Relaxed structures from a DFT study of GaEt3 adsorbed on bare Ru(0001)

They can include metastable forms and reference structures, such as a clean host or a free molecule. Learned potentials proposed many of the starting structures, and made any amorphous part.

A slab (C6GaH15Ru64), relaxed in r2SCAN+rVV10 with the first 32 atoms held:
86
Lattice="10.788 0 0 -5.394 9.3427 0 0 0 27" pbc="T T F"
Ru 0 1.557 5
Ru 2.697 1.557 5
Ru 5.394 1.557 5
Ru 8.091 1.557 5
Ru -1.349 3.893 5
Ru 1.349 3.893 5
Ru 4.045 3.893 5
Ru 6.743 3.893 5
Ru -2.697 6.229 5
Ru 0 6.229 5
Ru 2.697 6.229 5
Ru 5.394 6.229 5
Ru -4.045 8.564 5
Ru -1.349 8.564 5
Ru 1.349 8.564 5
Ru 4.045 8.564 5
Ru 1.349 0.779 7.126
Ru 4.045 0.779 7.126
Ru 6.743 0.779 7.126
Ru 9.44 0.779 7.126
Ru 0 3.114 7.126
Ru 2.697 3.114 7.126
Ru 5.394 3.114 7.126
Ru 8.091 3.114 7.126
Ru -1.349 5.45 7.126
Ru 1.349 5.45 7.126
Ru 4.045 5.45 7.126
Ru 6.743 5.45 7.126
Ru -2.697 7.786 7.126
Ru 0 7.786 7.126
Ru 2.697 7.786 7.126
Ru 5.394 7.786 7.126
Ru 2.711 1.542 9.222
Ru 8.105 1.544 9.233
Ru 0.008 1.551 9.237
Ru -1.335 3.893 9.243
Ru 1.353 3.9 9.224
Ru 4.047 3.882 9.239
Ru 6.733 3.893 9.239
Ru 0.003 6.227 9.249
Ru -4.034 8.564 9.248
Ru 4.057 8.569 9.241
Ru 5.398 1.568 9.256
Ru -2.682 6.232 9.253
Ru 2.714 6.216 9.253
Ru 5.399 6.209 9.255
Ru -1.338 8.555 9.258
Ru 1.35 8.563 9.257
Ru 1.36 0.802 11.293
Ru 4.049 0.773 11.299
Ru 6.729 0.758 11.273
Ru 9.468 0.799 11.275
Ru 0.03 3.115 11.289
Ru 2.627 3.07 11.276
Ru 8.094 3.094 11.299
Ru 1.334 5.424 11.29
Ru -1.31 5.462 11.287
Ru 6.792 5.465 11.304
Ru -2.672 7.809 11.29
Ru -0.018 7.785 11.291
Ru 2.679 7.802 11.295
Ru 5.394 7.778 11.315
Ru 4.066 5.553 11.417
Ru 5.507 3.114 11.452
H 7.91 2.796 13.104
C 6.804 3.177 13.225
C 4.404 6.753 13.213
H 5.184 7.62 13.175
Ga 3.805 3.727 13.272
H 2.516 7.998 13.304
H 7.026 5.389 13.447
H 6.472 2.349 13.862
H 4.945 6.114 13.913
C 3.183 7.332 13.915
C 6.931 4.456 14.049
H 2.531 6.538 14.284
H 7.837 4.447 14.664
H 6.072 4.599 14.707
H 3.467 7.988 14.747
H 1.867 2.425 15.217
C 3.597 3.75 15.231
H 1.449 4.126 15.186
C 2.155 3.404 15.605
H 3.879 4.733 15.62
H 4.299 3.024 15.655
H 2.014 3.389 16.689

A slab (C6GaH15Ru64), relaxed in r2SCAN+rVV10 with the first 32 atoms held:
86
Lattice="10.788 0 0 -5.394 9.3427 0 0 0 27" pbc="T T F"
Ru 0 1.557 5
Ru 2.697 1.557 5
Ru 5.394 1.557 5
Ru 8.091 1.557 5
Ru -1.349 3.893 5
Ru 1.349 3.893 5
Ru 4.045 3.893 5
Ru 6.743 3.893 5
Ru -2.697 6.229 5
Ru 0 6.229 5
Ru 2.697 6.229 5
Ru 5.394 6.229 5
Ru -4.045 8.564 5
Ru -1.349 8.564 5
Ru 1.349 8.564 5
Ru 4.045 8.564 5
Ru 1.349 0.779 7.126
Ru 4.045 0.779 7.126
Ru 6.743 0.779 7.126
Ru 9.44 0.779 7.126
Ru 0 3.114 7.126
Ru 2.697 3.114 7.126
Ru 5.394 3.114 7.126
Ru 8.091 3.114 7.126
Ru -1.349 5.45 7.126
Ru 1.349 5.45 7.126
Ru 4.045 5.45 7.126
Ru 6.743 5.45 7.126
Ru -2.697 7.786 7.126
Ru 0 7.786 7.126
Ru 2.697 7.786 7.126
Ru 5.394 7.786 7.126
Ru 0.024 1.548 9.223
Ru 2.7 1.552 9.206
Ru 8.098 1.556 9.228
Ru 4.048 3.882 9.24
Ru 6.753 3.887 9.235
Ru 2.698 6.232 9.249
Ru -4.041 8.568 9.245
Ru -1.333 8.554 9.237
Ru 1.349 8.552 9.234
Ru 4.049 8.555 9.249
Ru 5.397 1.56 9.263
Ru -1.333 3.903 9.255
Ru 1.361 3.887 9.262
Ru -2.69 6.22 9.253
Ru 0.002 6.229 9.26
Ru 5.41 6.231 9.256
Ru 6.788 0.748 11.307
Ru 3.978 0.76 11.296
Ru 9.44 0.76 11.309
Ru -0.012 3.086 11.306
Ru 5.413 3.13 11.313
Ru 8.065 3.134 11.284
Ru 1.356 5.439 11.326
Ru 6.767 5.442 11.291
Ru -1.369 5.469 11.294
Ru 4.077 5.464 11.298
Ru -2.693 7.79 11.291
Ru -0.005 7.812 11.305
Ru 2.681 7.817 11.285
Ru 5.411 7.776 11.284
Ru 1.333 0.802 11.358
Ru 2.711 3.192 11.365
C 0.102 1.436 13.038
H 9.822 1.031 13.194
H -0.07 2.559 13.21
C 2.357 4.344 13.18
H 1.501 5.114 13.23
Ga 5.419 1.452 13.272
H 4.167 5.685 13.336
H 1.913 3.54 13.779
C 3.542 4.956 13.916
C 0.855 0.947 14.286
H 1.889 1.298 14.284
H 4.235 4.185 14.256
H -4.512 9.199 14.3
H 3.216 5.558 14.773
H -1.47 8.783 15.007
C 5.214 1.188 15.213
H 0.367 1.295 15.204
H 0.234 8.392 15.15
C -0.542 9.075 15.506
H 4.436 1.87 15.57
H 6.148 1.477 15.701
H -0.671 8.901 16.578

The free adsorbate (C6GaH15), relaxed in r2SCAN+rVV10:
22
C6GaH15
Ga 0 0 -0.066
C -2.957 0.089 0.077
C -1.772 -0.863 -0.076
H -3.918 -0.433 0.041
H -2.919 0.627 1.027
H -2.97 0.845 -0.711
H -1.85 -1.426 -1.014
H -1.784 -1.629 0.708
C 1.556 2.517 0.069
C 0.138 1.966 -0.079
H 2.214 2.149 -0.721
H 1.583 3.61 0.031
H 2.005 2.216 1.018
H -0.517 2.36 0.706
H -0.313 2.314 -1.017
C 1.401 -2.606 0.071
C 1.633 -1.103 -0.082
H 0.92 -2.842 1.022
H 0.75 -2.993 -0.716
H 2.334 -3.177 0.031
H 2.158 -0.889 -1.021
H 2.305 -0.731 0.7

A slab (C6GaH15Ru64), relaxed in rev-vdW-DF2 with the first 32 atoms held:
86
Lattice="10.8452 0 0 -5.4226 9.3922 0 0 0 27.1431" pbc="T T F"
Ru 0 1.565 5.026
Ru 2.711 1.565 5.026
Ru 5.423 1.565 5.026
Ru 8.134 1.565 5.026
Ru -1.356 3.914 5.026
Ru 1.356 3.914 5.026
Ru 4.066 3.914 5.026
Ru 6.779 3.914 5.026
Ru -2.711 6.262 5.026
Ru 0 6.262 5.026
Ru 2.711 6.262 5.026
Ru 5.423 6.262 5.026
Ru -4.066 8.609 5.026
Ru -1.356 8.609 5.026
Ru 1.356 8.609 5.026
Ru 4.066 8.609 5.026
Ru 1.356 0.783 7.164
Ru 4.066 0.783 7.164
Ru 6.779 0.783 7.164
Ru 9.49 0.783 7.164
Ru 0 3.131 7.164
Ru 2.711 3.131 7.164
Ru 5.423 3.131 7.164
Ru 8.134 3.131 7.164
Ru -1.356 5.479 7.164
Ru 1.356 5.479 7.164
Ru 4.066 5.479 7.164
Ru 6.779 5.479 7.164
Ru -2.711 7.827 7.164
Ru 0 7.827 7.164
Ru 2.711 7.827 7.164
Ru 5.423 7.827 7.164
Ru 0.005 1.56 9.295
Ru 2.722 1.56 9.296
Ru 5.428 1.555 9.294
Ru 8.143 1.558 9.292
Ru -1.353 3.913 9.3
Ru 1.362 3.912 9.294
Ru 4.077 3.911 9.3
Ru 6.785 3.907 9.28
Ru -2.702 6.259 9.281
Ru 0.013 6.26 9.295
Ru 2.714 6.259 9.292
Ru 5.428 6.259 9.281
Ru -4.062 8.602 9.301
Ru -1.347 8.61 9.291
Ru 4.068 8.61 9.295
Ru 1.362 8.607 9.354
Ru 5.406 3.15 11.343
Ru 8.155 3.157 11.339
Ru -1.361 5.448 11.344
Ru 4.086 5.448 11.338
Ru 6.78 5.478 11.349
Ru -2.74 7.826 11.338
Ru 5.455 7.832 11.343
Ru 1.359 0.777 11.352
Ru 4.037 0.799 11.35
Ru 6.787 0.843 11.426
Ru 9.528 0.804 11.351
Ru -0.001 3.132 11.352
Ru 2.718 3.131 11.352
Ru 1.358 5.435 11.351
Ru -0.051 7.797 11.426
Ru 2.764 7.791 11.425
H 6.695 2.008 13.217
H -1.01 7.13 13.218
H 3.823 7.287 13.206
Ga 1.359 8.609 13.482
C 6.851 1.199 13.995
C 3.046 7.559 13.986
C -0.389 7.673 13.996
H 3.799 0.082 14.164
H 9.029 1.358 14.161
H 2.098 5.592 14.163
H 5.935 1.307 14.598
H -0.021 6.827 14.598
H 3.6 8.3 14.585
C 8.125 1.54 14.768
C 2.711 6.287 14.764
C -1.325 8.601 14.77
H 8.146 2.604 15.058
H 3.624 5.738 15.051
H -2.255 8.083 15.06
H 8.214 0.938 15.686
H 2.149 6.512 15.684
H -0.85 8.981 15.688

A slab (C6GaH15Ru64), relaxed in vdW-DF2 with the first 32 atoms held:
86
Lattice="11.1785 0 0 -5.5893 9.6809 0 0 0 27.9774" pbc="T T F"
Ru 0 1.613 5.181
Ru 2.795 1.613 5.181
Ru 5.589 1.613 5.181
Ru 8.384 1.613 5.181
Ru -1.398 4.034 5.181
Ru 1.398 4.034 5.181
Ru 4.191 4.034 5.181
Ru 6.987 4.034 5.181
Ru -2.795 6.455 5.181
Ru 0 6.455 5.181
Ru 2.795 6.455 5.181
Ru 5.589 6.455 5.181
Ru -4.191 8.874 5.181
Ru -1.398 8.874 5.181
Ru 1.398 8.874 5.181
Ru 4.191 8.874 5.181
Ru 1.398 0.807 7.384
Ru 4.191 0.807 7.384
Ru 6.987 0.807 7.384
Ru 9.782 0.807 7.384
Ru 0 3.227 7.384
Ru 2.795 3.227 7.384
Ru 5.589 3.227 7.384
Ru 8.384 3.227 7.384
Ru -1.398 5.647 7.384
Ru 1.398 5.647 7.384
Ru 4.191 5.647 7.384
Ru 6.987 5.647 7.384
Ru -2.795 8.068 7.384
Ru 0 8.068 7.384
Ru 2.795 8.068 7.384
Ru 5.589 8.068 7.384
Ru 0.012 1.608 9.582
Ru 2.795 1.607 9.569
Ru 5.596 1.613 9.574
Ru 8.396 1.608 9.564
Ru -1.389 4.032 9.582
Ru 1.409 4.032 9.582
Ru 4.202 4.02 9.582
Ru 6.998 4.034 9.575
Ru -2.787 6.449 9.576
Ru 0.012 6.44 9.564
Ru 5.602 6.447 9.576
Ru 2.792 6.468 9.585
Ru -4.181 8.865 9.6
Ru -1.393 8.871 9.587
Ru 1.401 8.869 9.564
Ru 4.177 8.864 9.588
Ru 1.417 0.811 11.703
Ru 4.177 0.81 11.719
Ru 6.997 0.795 11.707
Ru 9.788 0.86 11.689
Ru 0.011 3.233 11.701
Ru 2.804 3.21 11.698
Ru 5.606 3.223 11.695
Ru 8.391 3.232 11.697
Ru -1.398 5.638 11.7
Ru 1.392 5.634 11.696
Ru 4.193 5.589 11.679
Ru 7.005 5.632 11.699
Ru -2.771 8.059 11.707
Ru 0.02 8.068 11.719
Ru 5.586 8.077 11.72
Ru 2.876 8.059 11.822
C 3.914 7.993 13.802
H 5.037 8.071 13.775
Ga 0.207 9.517 13.986
H 3.951 5.853 14.329
H 3.608 8.938 14.257
C 3.567 6.803 14.719
H -0.127 6.932 14.668
H -2.478 7.873 14.722
H 6.102 2.345 14.754
H 2.488 6.693 14.84
H 8.429 1.449 15.108
C -0.333 7.88 15.163
C 6.246 1.396 15.272
C -1.81 7.982 15.584
H 4.009 6.943 15.715
C 7.661 1.294 15.872
H 0.337 7.971 16.026
H 5.48 1.311 16.051
H -2.039 8.941 16.058
H 7.842 0.318 16.335
H -2.071 7.192 16.297
H 7.815 2.052 16.647

A slab (C6GaH15Ru64), relaxed in rev-vdW-DF2 with the first 32 atoms held:
86
Lattice="10.8452 0 0 -5.4226 9.3922 0 0 0 27.1431" pbc="T T F"
Ru 0 1.565 5.026
Ru 2.711 1.565 5.026
Ru 5.423 1.565 5.026
Ru 8.134 1.565 5.026
Ru -1.356 3.914 5.026
Ru 1.356 3.914 5.026
Ru 4.066 3.914 5.026
Ru 6.779 3.914 5.026
Ru -2.711 6.262 5.026
Ru 0 6.262 5.026
Ru 2.711 6.262 5.026
Ru 5.423 6.262 5.026
Ru -4.066 8.609 5.026
Ru -1.356 8.609 5.026
Ru 1.356 8.609 5.026
Ru 4.066 8.609 5.026
Ru 1.356 0.783 7.164
Ru 4.066 0.783 7.164
Ru 6.779 0.783 7.164
Ru 9.49 0.783 7.164
Ru 0 3.131 7.164
Ru 2.711 3.131 7.164
Ru 5.423 3.131 7.164
Ru 8.134 3.131 7.164
Ru -1.356 5.479 7.164
Ru 1.356 5.479 7.164
Ru 4.066 5.479 7.164
Ru 6.779 5.479 7.164
Ru -2.711 7.827 7.164
Ru 0 7.827 7.164
Ru 2.711 7.827 7.164
Ru 5.423 7.827 7.164
Ru 0.023 1.556 9.27
Ru 2.713 1.562 9.259
Ru 5.425 1.568 9.308
Ru 8.14 1.566 9.277
Ru -1.343 3.923 9.303
Ru 1.368 3.907 9.309
Ru 4.069 3.903 9.288
Ru 6.789 3.908 9.284
Ru -2.705 6.254 9.301
Ru 0.002 6.263 9.307
Ru 2.712 6.266 9.298
Ru 5.437 6.265 9.303
Ru -4.062 8.613 9.292
Ru -1.342 8.601 9.286
Ru 1.356 8.597 9.28
Ru 4.069 8.601 9.296
Ru 8.109 3.15 11.346
Ru 5.437 7.816 11.346
Ru 2.696 7.856 11.347
Ru 1.337 0.805 11.417
Ru 4.005 0.769 11.358
Ru 6.82 0.754 11.365
Ru 9.49 0.764 11.368
Ru -0.016 3.105 11.366
Ru 5.439 3.143 11.374
Ru 2.724 3.209 11.425
Ru -1.374 5.497 11.355
Ru 1.361 5.468 11.386
Ru 4.1 5.496 11.356
Ru 6.801 5.473 11.352
Ru -2.71 7.832 11.353
Ru -0.005 7.851 11.366
C 0.101 1.442 13.098
H 9.868 1.031 13.251
H -0.077 2.574 13.27
C 2.357 4.363 13.251
H 1.498 5.142 13.298
Ga 5.458 1.456 13.361
H 4.181 5.696 13.411
H 1.902 3.554 13.848
C 3.543 4.97 13.996
H 4.234 4.192 14.347
C 0.838 0.96 14.364
H 1.873 1.331 14.386
H -4.54 9.254 14.38
H 3.212 5.583 14.855
H -1.535 8.909 15.185
C 5.281 1.201 15.328
H 0.322 1.303 15.279
H 0.163 8.426 15.277
C -0.569 9.159 15.65
H 4.547 1.936 15.696
H 6.253 1.45 15.783
H -0.672 9.005 16.737

A slab (C6GaH15Ru64), relaxed in vdW-DF2 with the first 32 atoms held:
86
Lattice="11.1785 0 0 -5.5893 9.6809 0 0 0 27.9774" pbc="T T F"
Ru 0 1.613 5.181
Ru 2.795 1.613 5.181
Ru 5.589 1.613 5.181
Ru 8.384 1.613 5.181
Ru -1.398 4.034 5.181
Ru 1.398 4.034 5.181
Ru 4.191 4.034 5.181
Ru 6.987 4.034 5.181
Ru -2.795 6.455 5.181
Ru 0 6.455 5.181
Ru 2.795 6.455 5.181
Ru 5.589 6.455 5.181
Ru -4.191 8.874 5.181
Ru -1.398 8.874 5.181
Ru 1.398 8.874 5.181
Ru 4.191 8.874 5.181
Ru 1.398 0.807 7.384
Ru 4.191 0.807 7.384
Ru 6.987 0.807 7.384
Ru 9.782 0.807 7.384
Ru 0 3.227 7.384
Ru 2.795 3.227 7.384
Ru 5.589 3.227 7.384
Ru 8.384 3.227 7.384
Ru -1.398 5.647 7.384
Ru 1.398 5.647 7.384
Ru 4.191 5.647 7.384
Ru 6.987 5.647 7.384
Ru -2.795 8.068 7.384
Ru 0 8.068 7.384
Ru 2.795 8.068 7.384
Ru 5.589 8.068 7.384
Ru 2.802 1.613 9.542
Ru 0.032 1.603 9.583
Ru 5.589 1.613 9.597
Ru 8.387 1.619 9.565
Ru -1.39 4.04 9.587
Ru 1.418 4.018 9.589
Ru 4.188 4.024 9.568
Ru 6.996 4.033 9.559
Ru -2.786 6.446 9.584
Ru 0.004 6.453 9.601
Ru 2.795 6.454 9.579
Ru 5.597 6.457 9.591
Ru -4.185 8.888 9.58
Ru -1.386 8.872 9.577
Ru 1.398 8.859 9.556
Ru 4.193 8.867 9.568
Ru 4.168 0.812 11.724
Ru 7.038 0.753 11.716
Ru 9.736 0.818 11.676
Ru -0.06 3.212 11.682
Ru 8.381 3.23 11.7
Ru 5.589 3.262 11.728
Ru 1.381 5.626 11.726
Ru 6.99 5.641 11.697
Ru -1.408 5.652 11.705
Ru 4.239 5.665 11.686
Ru -2.78 8.056 11.694
Ru -0.006 8.089 11.707
Ru 2.795 8.091 11.694
Ru 5.585 8.051 11.688
Ru 1.397 0.784 11.797
Ru 2.783 3.302 11.806
H 1.551 5.11 13.745
Ga 5.843 1.669 13.784
C 2.268 4.238 13.781
C 0.997 0.615 13.981
H -5.434 9.607 14.121
H 1.667 3.449 14.242
H 0.644 1.604 14.286
H 4.029 5.467 14.291
H -3.055 8.85 14.586
C 3.414 4.664 14.718
H 3.026 0.854 14.767
C 2.179 0.169 14.855
H 4.081 3.829 14.936
H 3.015 5.04 15.669
H -0.463 8.972 15.747
C 5.821 1.372 15.801
H 1.293 9.134 15.768
H 1.885 0.139 15.914
H 4.89 1.797 16.184
H 6.65 1.959 16.203
C 0.363 9.559 16.157
H 0.362 9.417 17.243
